Relaxed crystal structures

Y2Rh3Ge (P63/mmc), relaxed in r2SCAN:
{"group": "P6_3/mmc", "cell": {"a": 5.538, "c": 7.975}, "sites": [["Y", "4f", "1/3", "2/3", 0.0608], ["Rh", "6h", 0.8313, 0.6626, 0.25], ["Ge", "2a", 0, 0, 0]]}

Sc2Rh3Ge (P63/mmc), relaxed in r2SCAN:
{"group": "P6_3/mmc", "cell": {"a": 5.389, "c": 7.691}, "sites": [["Sc", "4f", "1/3", "2/3", 0.0588], ["Rh", "6h", 0.8293, 0.6586, 0.25], ["Ge", "2a", 0, 0, 0]]}

Lu2Rh3Ge (P63/mmc), relaxed in r2SCAN:
{"group": "P6_3/mmc", "cell": {"a": 5.476, "c": 7.859}, "sites": [["Lu", "4f", "1/3", "2/3", 0.0595], ["Rh", "6h", 0.8307, 0.6614, 0.25], ["Ge", "2a", 0, 0, 0]]}

Y2Pt3Ge (P63/mmc), relaxed in r2SCAN:
{"group": "P6_3/mmc", "cell": {"a": 5.503, "c": 8.443}, "sites": [["Y", "4f", "1/3", "2/3", 0.06], ["Pt", "6h", 0.8316, 0.6632, 0.25], ["Ge", "2a", 0, 0, 0]]}

La2Pt3Ge (P63/mmc), relaxed in r2SCAN:
{"group": "P6_3/mmc", "cell": {"a": 5.636, "c": 8.715}, "sites": [["La", "4f", "1/3", "2/3", 0.0624], ["Pt", "6h", 0.8325, 0.665, 0.25], ["Ge", "2a", 0, 0, 0]]}

Lu2Ir3Ge (P63/mmc), relaxed in r2SCAN:
{"group": "P6_3/mmc", "cell": {"a": 5.474, "c": 7.942}, "sites": [["Lu", "4f", "1/3", "2/3", 0.0619], ["Ir", "6h", 0.8295, 0.659, 0.25], ["Ge", "2a", 0, 0, 0]]}

Th2Rh3Ge (P63/mmc), relaxed in r2SCAN:
{"group": "P6_3/mmc", "cell": {"a": 5.622, "c": 8.215}, "sites": [["Th", "4f", "1/3", "2/3", 0.0609], ["Rh", "6h", 0.8333, 0.6666, 0.25], ["Ge", "2a", 0, 0, 0]]}

Lu2Pt3Ge (P63/mmc), relaxed in r2SCAN:
{"group": "P6_3/mmc", "cell": {"a": 5.447, "c": 8.317}, "sites": [["Lu", "4f", "1/3", "2/3", 0.0601], ["Pt", "6h", 0.8314, 0.6628, 0.25], ["Ge", "2a", 0, 0, 0]]}

Sc2Pt3Ge (P63/mmc), relaxed in r2SCAN:
{"group": "P6_3/mmc", "cell": {"a": 5.381, "c": 8.099}, "sites": [["Sc", "4f", "1/3", "2/3", 0.0586], ["Pt", "6h", 0.8304, 0.6608, 0.25], ["Ge", "2a", 0, 0, 0]]}

Lu2Rh3Ge (Cmcm), relaxed in r2SCAN:
{"group": "Cmcm", "cell": {"a": 5.496, "b": 8.387, "c": 8.879}, "sites": [["Lu", "8f", 0, 0.33, 0.0668], ["Rh", "8g", 0.255, 0.093, 0.25], ["Rh", "4a", 0, 0, 0], ["Ge", "4c", 0, 0.8426, 0.25]]}
